Relaxed structures from a DFT study of SiH2 adsorbed on Mo(321)

They can include metastable forms and reference structures, such as a clean host or a free molecule. Learned potentials proposed many of the starting structures, and made any amorphous part.

A slab (H2Mo66Si), relaxed in rev-vdW-DF2 with the first 30 atoms held:
69
Lattice="9.9571 0 0 -1.9914 11.1768 0 0 0 22.5" pbc="T T F"
Mo 0 0 6
Mo 7.966 1.863 6
Mo 5.974 3.726 6
Mo 3.983 5.588 6
Mo 1.991 7.451 6
Mo 0 9.314 6
Mo 2.987 0.532 6.841
Mo 0.996 2.395 6.841
Mo 8.961 4.258 6.841
Mo 6.97 6.121 6.841
Mo 4.978 7.983 6.841
Mo 2.987 9.846 6.841
Mo 5.974 1.065 7.683
Mo 3.983 2.927 7.683
Mo 1.991 4.79 7.683
Mo 0 6.653 7.683
Mo 7.966 8.516 7.683
Mo 5.974 10.379 7.683
Mo 8.961 1.597 8.525
Mo 6.97 3.46 8.525
Mo 4.978 5.322 8.525
Mo 2.987 7.185 8.525
Mo 0.996 9.048 8.525
Mo -0.996 10.911 8.525
Mo 3.983 0.266 9.366
Mo 1.991 2.129 9.366
Mo 0 3.992 9.366
Mo 7.966 5.854 9.366
Mo 5.974 7.717 9.366
Mo 3.983 9.58 9.366
Mo 6.992 0.793 10.219
Mo 4.995 2.655 10.231
Mo 3.008 4.511 10.217
Mo 1.003 6.387 10.183
Mo -0.978 8.244 10.217
Mo 6.988 10.114 10.214
Mo 4.026 6.895 11.05
Mo 0.037 1.315 11.072
Mo 8.005 3.174 11.069
Mo 6.014 5.034 11.08
Mo 2.036 8.765 11.065
Mo 0.045 10.629 11.065
Mo 3.021 1.842 11.924
Mo 1.009 3.714 11.875
Mo -0.968 5.578 11.899
Mo 7.016 7.447 11.896
Mo 5.012 9.287 11.928
Mo 3.028 11.147 11.917
Mo 1.964 6.127 12.642
Mo 0.018 8.002 12.742
Mo 7.983 0.531 12.771
Mo 5.998 2.383 12.787
Mo 4.001 4.242 12.821
Mo 7.984 9.856 12.774
Mo 0.962 1.072 13.469
Mo 8.981 2.978 13.495
Mo 6.984 4.79 13.496
Mo 2.957 8.512 13.544
Mo 0.973 10.389 13.483
Mo 4.955 6.645 13.57
Mo 7.95 7.182 14.207
Mo 5.942 9.083 14.228
Mo 3.954 10.899 14.244
Mo 3.921 1.566 14.268
Mo 2.03 3.486 14.326
Mo 0.065 5.354 14.254
Si 2.977 5.797 14.911
H 6.344 6.038 14.854
H 2.935 2.465 15.63

A slab (H2Mo66Si), relaxed in rev-vdW-DF2 with the first 30 atoms held:
69
Lattice="9.9571 0 0 -1.9914 11.1768 0 0 0 22.5" pbc="T T F"
Mo 0 0 6
Mo 7.966 1.863 6
Mo 5.974 3.726 6
Mo 3.983 5.588 6
Mo 1.991 7.451 6
Mo 0 9.314 6
Mo 2.987 0.532 6.841
Mo 0.996 2.395 6.841
Mo 8.961 4.258 6.841
Mo 6.97 6.121 6.841
Mo 4.978 7.983 6.841
Mo 2.987 9.846 6.841
Mo 5.974 1.065 7.683
Mo 3.983 2.927 7.683
Mo 1.991 4.79 7.683
Mo 0 6.653 7.683
Mo 7.966 8.516 7.683
Mo 5.974 10.379 7.683
Mo 8.961 1.597 8.525
Mo 6.97 3.46 8.525
Mo 4.978 5.322 8.525
Mo 2.987 7.185 8.525
Mo 0.996 9.048 8.525
Mo -0.996 10.911 8.525
Mo 3.983 0.266 9.366
Mo 1.991 2.129 9.366
Mo 0 3.992 9.366
Mo 7.966 5.854 9.366
Mo 5.974 7.717 9.366
Mo 3.983 9.58 9.366
Mo 6.992 0.788 10.222
Mo 4.989 2.651 10.19
Mo 3.008 4.513 10.218
Mo 1.014 6.385 10.212
Mo -0.978 8.243 10.218
Mo 6.985 10.109 10.227
Mo 0.045 1.306 11.078
Mo 8.005 3.162 11.063
Mo 6.018 5.033 11.069
Mo 4.022 6.9 11.066
Mo 2.03 8.755 11.069
Mo 0.033 10.62 11.069
Mo 3.019 1.848 11.91
Mo 1.049 3.716 11.889
Mo -0.962 5.557 11.913
Mo 7.003 7.428 11.912
Mo 5.012 9.291 11.923
Mo 3.009 11.15 11.868
Mo 5.951 2.387 12.711
Mo 8.014 0.51 12.812
Mo 3.994 4.265 12.759
Mo 2.007 6.115 12.772
Mo 0.016 7.972 12.771
Mo 7.994 9.826 12.789
Mo 0.995 1.078 13.494
Mo 8.94 2.923 13.514
Mo 6.931 4.805 13.507
Mo 4.949 6.666 13.481
Mo 2.943 8.518 13.492
Mo 1.012 10.409 13.477
Mo 3.972 1.62 14.242
Mo 1.976 3.439 14.213
Mo -0.032 5.294 14.221
Mo 7.94 7.156 14.226
Mo 5.942 9 14.256
Mo 4.02 10.868 14.278
Si 6.955 1.994 15.001
H 6.779 0.434 15.771
H 6.968 2.607 16.375

A slab (H2Mo66Si), relaxed in rev-vdW-DF2 with the first 30 atoms held:
69
Lattice="9.9571 0 0 -1.9914 11.1768 0 0 0 22.5" pbc="T T F"
Mo 0 0 6
Mo 7.966 1.863 6
Mo 5.974 3.726 6
Mo 3.983 5.588 6
Mo 1.991 7.451 6
Mo 0 9.314 6
Mo 2.987 0.532 6.841
Mo 0.996 2.395 6.841
Mo 8.961 4.258 6.841
Mo 6.97 6.121 6.841
Mo 4.978 7.983 6.841
Mo 2.987 9.846 6.841
Mo 5.974 1.065 7.683
Mo 3.983 2.927 7.683
Mo 1.991 4.79 7.683
Mo 0 6.653 7.683
Mo 7.966 8.516 7.683
Mo 5.974 10.379 7.683
Mo 8.961 1.597 8.525
Mo 6.97 3.46 8.525
Mo 4.978 5.322 8.525
Mo 2.987 7.185 8.525
Mo 0.996 9.048 8.525
Mo -0.996 10.911 8.525
Mo 3.983 0.266 9.366
Mo 1.991 2.129 9.366
Mo 0 3.992 9.366
Mo 7.966 5.854 9.366
Mo 5.974 7.717 9.366
Mo 3.983 9.58 9.366
Mo 6.992 0.793 10.221
Mo 5.003 2.656 10.224
Mo 3.012 4.508 10.202
Mo 1.001 6.382 10.176
Mo -0.979 8.243 10.218
Mo 6.988 10.11 10.218
Mo 0.04 1.304 11.074
Mo 8.007 3.175 11.081
Mo 6.015 5.041 11.087
Mo 4.028 6.886 11.06
Mo 2.031 8.758 11.06
Mo 0.042 10.623 11.064
Mo 3.028 1.834 11.913
Mo 1.011 3.691 11.883
Mo -0.968 5.582 11.893
Mo 7.012 7.438 11.908
Mo 5.01 9.278 11.924
Mo 3.028 11.153 11.912
Mo 1.96 6.102 12.624
Mo 0.001 7.987 12.744
Mo 7.988 0.526 12.773
Mo 6.012 2.382 12.786
Mo 4.022 4.229 12.784
Mo 7.98 9.848 12.778
Mo 0.973 1.054 13.489
Mo 8.998 2.987 13.495
Mo 6.982 4.824 13.506
Mo 2.943 8.528 13.507
Mo 0.972 10.388 13.479
Mo 4.888 6.636 13.572
Mo 7.953 7.169 14.224
Mo 5.941 9.02 14.223
Mo 3.963 10.896 14.229
Mo 3.965 1.557 14.251
Mo 2.047 3.415 14.258
Mo 0.086 5.406 14.302
Si 2.79 5.837 14.971
H 1.333 6.193 15.693
H 2.754 4.348 15.754

A slab (H2Mo66Si), relaxed in rev-vdW-DF2 with the first 30 atoms held:
69
Lattice="9.9571 0 0 -1.9914 11.1768 0 0 0 22.5" pbc="T T F"
Mo 0 0 6
Mo 7.966 1.863 6
Mo 5.974 3.726 6
Mo 3.983 5.588 6
Mo 1.991 7.451 6
Mo 0 9.314 6
Mo 2.987 0.532 6.841
Mo 0.996 2.395 6.841
Mo 8.961 4.258 6.841
Mo 6.97 6.121 6.841
Mo 4.978 7.983 6.841
Mo 2.987 9.846 6.841
Mo 5.974 1.065 7.683
Mo 3.983 2.927 7.683
Mo 1.991 4.79 7.683
Mo 0 6.653 7.683
Mo 7.966 8.516 7.683
Mo 5.974 10.379 7.683
Mo 8.961 1.597 8.525
Mo 6.97 3.46 8.525
Mo 4.978 5.322 8.525
Mo 2.987 7.185 8.525
Mo 0.996 9.048 8.525
Mo -0.996 10.911 8.525
Mo 3.983 0.266 9.366
Mo 1.991 2.129 9.366
Mo 0 3.992 9.366
Mo 7.966 5.854 9.366
Mo 5.974 7.717 9.366
Mo 3.983 9.58 9.366
Mo 6.995 0.786 10.223
Mo 4.992 2.655 10.191
Mo 3.008 4.513 10.219
Mo 1.015 6.38 10.213
Mo -0.978 8.242 10.22
Mo 6.986 10.11 10.233
Mo 8.006 3.162 11.032
Mo 0.038 1.312 11.08
Mo 6.022 5.034 11.078
Mo 4.024 6.896 11.066
Mo 2.027 8.758 11.07
Mo 0.039 10.618 11.071
Mo 3.023 1.839 11.909
Mo 1.047 3.715 11.895
Mo -0.957 5.552 11.923
Mo 7.006 7.426 11.911
Mo 5.019 9.28 11.913
Mo 3.029 11.151 11.904
Mo 5.98 2.4 12.707
Mo 8.012 0.502 12.843
Mo 3.99 4.254 12.759
Mo 2.006 6.125 12.779
Mo 0.015 7.973 12.769
Mo 8.001 9.832 12.792
Mo 1.019 1.073 13.486
Mo 8.969 2.917 13.545
Mo 6.926 4.816 13.514
Mo 4.943 6.661 13.491
Mo 2.939 8.501 13.485
Mo 0.99 10.401 13.498
Mo 4.003 1.601 14.233
Mo 1.998 3.447 14.213
Mo -0.02 5.331 14.238
Mo 7.94 7.158 14.224
Mo 5.938 9.003 14.241
Mo 3.985 10.87 14.229
Si 7.042 2.072 14.968
H 8.655 2.794 15.32
H 6.796 2.223 16.446
